Relaxed structures: ScMo2Al4

One point defect at a time was put into ScMo2Al4: Mo vacancy; C interstitial. The perfect cell has 28 atoms. Its lattice was held, and the atoms relaxed.

A neutral Mo vacancy in ScMo2Al4 (I4/mmm), 28-atom cell, relaxed in r2SCAN:
{"group": "I-42m", "cell": {"a": 9.342, "c": 10.586}, "sites": [["Al", "16j", 0.0487, 0.2461, 0.6262], ["Al", "16j", 0.0566, 0.2523, 0.1254], ["Mo", "2a", 0, 0, 0], ["Mo", "4c", 0, 0.5, 0], ["Mo", "4d", 0, 0.5, 0.25], ["Mo", "4e", 0, 0, 0.2497], ["Sc", "8i", 0.2452, 0.2452, 0.8696]]}

A neutral Mo vacancy in ScMo2Al4 (I4/mmm), 28-atom cell, relaxed in PBEsol:
{"group": "I-42m", "cell": {"a": 9.3, "c": 10.55}, "sites": [["Al", "16j", 0.047, 0.2455, 0.6255], ["Al", "16j", 0.0561, 0.2525, 0.1252], ["Mo", "2a", 0, 0, 0], ["Mo", "4c", 0, 0.5, 0], ["Mo", "4d", 0, 0.5, 0.25], ["Mo", "4e", 0, 0, 0.2488], ["Sc", "8i", 0.2444, 0.2444, 0.8689]]}

A neutral C interstitial in ScMo2Al4 (I4/mmm), 28-atom cell, relaxed in r2SCAN:
{"group": "C2/m", "cell": {"a": 14.118, "b": 9.342, "c": 9.342, "beta": 131.43}, "sites": [["Al", "4i", 0.1159, 0, 0.6754], ["Al", "4i", 0.1232, 0, 0.066], ["Al", "4i", 0.1272, 0.5, 0.5793], ["Al", "4i", 0.17, 0.5, 0.2432], ["Al", "8j", 0.1247, 0.2008, 0.8757], ["Al", "8j", 0.1288, 0.3006, 0.3838], ["C", "2b", 0, 0.5, 0], ["Mo", "4g", 0, 0.2797, 0], ["Mo", "4h", 0, 0.2511, 0.5], ["Mo", "8j", 0.2488, 0.2525, 0.7502], ["Sc", "4i", 0.114, 0.5, 0.8845], ["Sc", "4i", 0.1194, 0, 0.3648]]}

A neutral C interstitial in ScMo2Al4 (I4/mmm), 28-atom cell, relaxed in PBEsol:
{"group": "C2/m", "cell": {"a": 14.064, "b": 9.3, "c": 9.3, "beta": 131.4}, "sites": [["Al", "4i", 0.1158, 0, 0.6751], ["Al", "4i", 0.1225, 0, 0.0659], ["Al", "4i", 0.1272, 0.5, 0.5816], ["Al", "4i", 0.1706, 0.5, 0.2448], ["Al", "8j", 0.1247, 0.202, 0.8756], ["Al", "8j", 0.1284, 0.2995, 0.3835], ["C", "2b", 0, 0.5, 0], ["Mo", "4g", 0, 0.2788, 0], ["Mo", "4h", 0, 0.2512, 0.5], ["Mo", "8j", 0.249, 0.2525, 0.7505], ["Sc", "4i", 0.1124, 0.5, 0.8859], ["Sc", "4i", 0.1192, 0, 0.3644]]}
